Relaxed surfaces of Li2TiTeO6 (Pnn2)

Miller indices refer to the conventional cell with roughly a = 5.0 Å, b = 5.1 Å, c = 8.5 Å. A slab's termination, or an adsorbate's site, needn't be the most stable one. Unless it was free, the lattice is the bulk crystal's, which may come from another functional.

A (100) slab with NH3 added as an adsorbate (H3Li8NO24Te4Ti4), relaxed in r2SCAN with the first 27 atoms held:
44
Lattice="5.0679 0 0 0 8.4224 0 0 0 24.4132" pbc="T T F"
O 1.889 7.962 6.25
O 1.68 5.111 6.395
O 4.327 6.503 6.358
Li 0.245 8.331 7.089
Te 2.659 6.659 7.234
Li 2.457 3.464 7.466
Ti 0.193 5.237 7.505
O 3.437 5.134 8.246
O 0.761 3.676 8.516
O 1.048 6.498 8.456
O 3.376 7.882 8.572
O 0.897 0.982 8.714
O 3.46 2.308 8.712
Ti 2.534 0.748 9.733
Te 0 2.392 9.733
Li 2.534 4.226 9.733
Li 0 7.347 9.733
O 4.182 0.977 10.736
O 1.617 2.292 10.72
O 4.32 3.714 10.919
O 1.786 7.925 10.995
O 1.648 5.189 11.177
O 4.151 6.503 11.193
Li 0 0.015 12.18
Li 2.534 3.136 12.18
Ti 0 4.96 12.18
Te 2.534 6.603 12.18
O 3.424 5.19 13.196
O 0.925 6.523 13.203
O 0.81 3.679 13.351
O 3.29 7.899 13.392
O 0.89 0.951 13.649
O 3.518 2.267 13.551
Li 5.001 7.723 14.377
Ti 2.629 0.928 14.513
Te 0.06 2.461 14.679
Li 2.74 4.001 14.731
O 4.245 0.904 15.564
O 1.729 2.315 15.571
O 4.378 3.774 15.679
H 1.865 6.998 16.201
N 1.882 8.012 16.231
H 0.97 8.359 16.526
H 2.546 8.287 16.948

A (100) slab with NH3 added as an adsorbate (H3Li8NO24Te4Ti4), relaxed in r2SCAN with the first 27 atoms held:
44
Lattice="5.0679 0 0 0 8.4224 0 0 0 24.4132" pbc="T T F"
O 1.889 7.962 6.25
O 1.68 5.111 6.395
O 4.327 6.503 6.358
Li 0.245 8.331 7.089
Te 2.659 6.659 7.234
Li 2.457 3.464 7.466
Ti 0.193 5.237 7.505
O 3.437 5.134 8.246
O 0.761 3.676 8.516
O 1.048 6.498 8.456
O 3.376 7.882 8.572
O 0.897 0.982 8.714
O 3.46 2.308 8.712
Ti 2.534 0.748 9.733
Te 0 2.392 9.733
Li 2.534 4.226 9.733
Li 0 7.347 9.733
O 4.182 0.977 10.736
O 1.617 2.292 10.72
O 4.32 3.714 10.919
O 1.786 7.925 10.995
O 1.648 5.189 11.177
O 4.151 6.503 11.193
Li 0 0.015 12.18
Li 2.534 3.136 12.18
Ti 0 4.96 12.18
Te 2.534 6.603 12.18
O 3.427 5.189 13.195
O 0.92 6.512 13.176
O 0.826 3.675 13.369
O 3.276 7.889 13.412
O 3.543 2.302 13.482
O 0.869 0.931 13.69
Ti 2.69 1.01 14.413
Li 5.016 7.556 14.56
Te 0.087 2.449 14.697
Li 2.734 4.058 14.713
O 4.15 0.965 15.565
O 1.746 2.294 15.582
O 4.374 3.779 15.662
H 5.044 5.527 16.136
N 0.249 6.506 16.286
H 1.189 6.475 16.665
H 4.746 6.866 17.043

A (100) slab with NH3 added as an adsorbate (H3Li8NO24Te4Ti4), relaxed in HSE06+D4 with the first 27 atoms held:
44
Lattice="5.0679 0 0 0 8.4224 0 0 0 24.4132" pbc="T T F"
O 1.889 7.962 6.25
O 1.68 5.111 6.395
O 4.327 6.503 6.358
Li 0.245 8.331 7.089
Te 2.659 6.659 7.234
Li 2.457 3.464 7.466
Ti 0.193 5.237 7.505
O 3.437 5.134 8.246
O 0.761 3.676 8.516
O 1.048 6.498 8.456
O 3.376 7.882 8.572
O 0.897 0.982 8.714
O 3.46 2.308 8.712
Ti 2.534 0.748 9.733
Te 0 2.392 9.733
Li 2.534 4.226 9.733
Li 0 7.347 9.733
O 4.182 0.977 10.736
O 1.617 2.292 10.72
O 4.32 3.714 10.919
O 1.786 7.925 10.995
O 1.648 5.189 11.177
O 4.151 6.503 11.193
Li 0 0.015 12.18
Li 2.534 3.136 12.18
Ti 0 4.96 12.18
Te 2.534 6.603 12.18
O 3.429 5.2 13.183
O 0.932 6.514 13.194
O 0.805 3.673 13.325
O 3.285 7.896 13.378
O 3.529 2.257 13.518
O 0.899 0.953 13.62
Li 5.002 7.728 14.343
Ti 2.633 0.935 14.473
Te 0.065 2.45 14.635
Li 2.753 3.994 14.7
O 4.247 0.906 15.511
O 1.728 2.312 15.518
O 4.382 3.753 15.635
H 1.892 7.016 16.13
N 1.902 8.029 16.175
H 0.988 8.366 16.472
H 2.562 8.299 16.896
